Relaxed point defects in Ga27As26N (P1)

Each is one defect in a periodic cell, named by the atoms that it adds and removes. Nearby atoms may have rearranged, and its site needn't be the most stable one. Unless it was free, the lattice is the bulk crystal's, which may come from another functional.

One Ga vacancy (As52Ga53N2), relaxed in r2SCAN:
107
Lattice="-13.7641 0.0009 0.0008 -5.7343 13.1309 0.0014 4.5886 -18.4442 -13.266" pbc="T T T"
As -8.049 -7.726 -12.863
As -1.148 -7.703 -12.885
Ga -12.598 -8.472 -12.767
Ga -5.736 -8.485 -12.755
As -5.748 -10.911 -12.351
As 1.16 -10.887 -12.382
Ga -3.438 -11.694 -12.267
Ga -10.298 -11.702 -12.241
As -3.466 -14.081 -11.775
Ga -1.151 -14.888 -11.744
As -10.342 -14.075 -11.7
Ga -8.026 -14.874 -11.513
As -13.764 -4.187 -11.406
As -6.885 -4.183 -11.422
Ga -11.438 -4.919 -11.29
Ga -4.555 -4.905 -11.288
As -11.455 -7.356 -10.912
As -4.574 -7.342 -10.931
Ga -2.31 -8.222 -10.772
Ga -9.195 -8.269 -10.749
As -2.333 -10.658 -10.369
Ga -0.024 -11.406 -10.3
As -9.216 -10.695 -10.314
Ga -6.887 -11.425 -10.212
As -5.809 -0.666 -9.865
Ga -10.158 -1.298 -9.481
Ga -3.402 -1.247 -9.458
As -12.549 -0.635 -9.466
As -10.279 -3.802 -9.419
As -3.401 -3.762 -9.433
Ga -8.026 -4.711 -9.317
Ga -1.115 -4.655 -9.253
As -8.004 -7.137 -8.953
As -1.148 -7.097 -8.959
Ga -5.683 -7.9 -8.836
Ga 1.149 -7.919 -8.833
As 1.15 -10.329 -8.459
As -5.644 -10.319 -8.442
Ga -3.435 -11.464 -8.279
Ga -16.173 1.622 -8.265
N -9.146 -0.365 -7.982
N -2.716 -0.242 -7.996
Ga -7.232 -1.028 -7.882
As -13.735 -3.351 -7.56
As -6.934 -3.495 -7.518
Ga -11.55 -4.375 -7.395
Ga -4.609 -4.313 -7.396
As -11.468 -6.798 -7.007
As -4.607 -6.743 -6.996
Ga -9.199 -7.691 -6.899
Ga -2.335 -7.64 -6.905
As -12.552 -0.171 -6.487
As -14.953 3.001 -6.542
As -8.081 3.055 -6.516
Ga -12.62 2.282 -6.415
Ga -5.764 2.329 -6.377
Ga -10.164 -0.804 -6.273
Ga -3.411 -0.764 -6.304
As -5.816 -0.087 -6.095
Ga -1.122 -4.093 -5.557
As -10.289 -3.218 -5.635
As -3.404 -3.181 -5.62
Ga -8.044 -4.119 -5.446
As -8.054 -6.54 -5.057
As -1.168 -6.515 -5.071
Ga -11.484 5.82 -4.915
Ga -4.595 5.836 -4.92
As -11.49 3.403 -4.508
As -4.589 3.425 -4.529
Ga -16.038 2.627 -4.393
Ga -9.177 2.63 -4.382
As -2.318 0.196 -4.251
Ga -13.768 -0.622 -4.21
As -9.201 0.204 -4.186
Ga -6.89 -0.582 -3.979
As -0.007 -3.001 -3.653
As -6.89 -2.998 -3.594
Ga -11.445 -3.718 -3.519
Ga -4.566 -3.736 -3.519
As -17.205 6.985 -3.098
As -10.328 6.961 -3.082
Ga -8.032 6.152 -2.956
Ga -14.92 6.143 -2.942
As -14.925 3.742 -2.506
As -8.042 3.745 -2.511
Ga -12.627 2.934 -2.379
Ga -5.728 2.935 -2.427
As -12.652 0.492 -2.227
Ga -10.343 -0.281 -2.06
Ga -3.418 -0.284 -2.074
As -5.739 0.508 -2.114
As -9.179 10.444 -1.613
As -16.055 10.454 -1.617
Ga -13.753 9.647 -1.483
Ga -6.867 9.677 -1.508
As -13.771 7.24 -1.091
As -6.881 7.259 -1.108
Ga -11.467 6.455 -0.961
Ga -4.569 6.477 -0.982
As -4.584 4.059 -0.575
As -11.497 4.054 -0.458
Ga -9.196 3.249 -0.386
Ga -2.272 3.261 -0.369
As -9.182 0.819 -0.174
As -2.296 0.828 -0.171
Ga -13.761 0.027 -0.05
Ga -6.877 0.004 -0.001
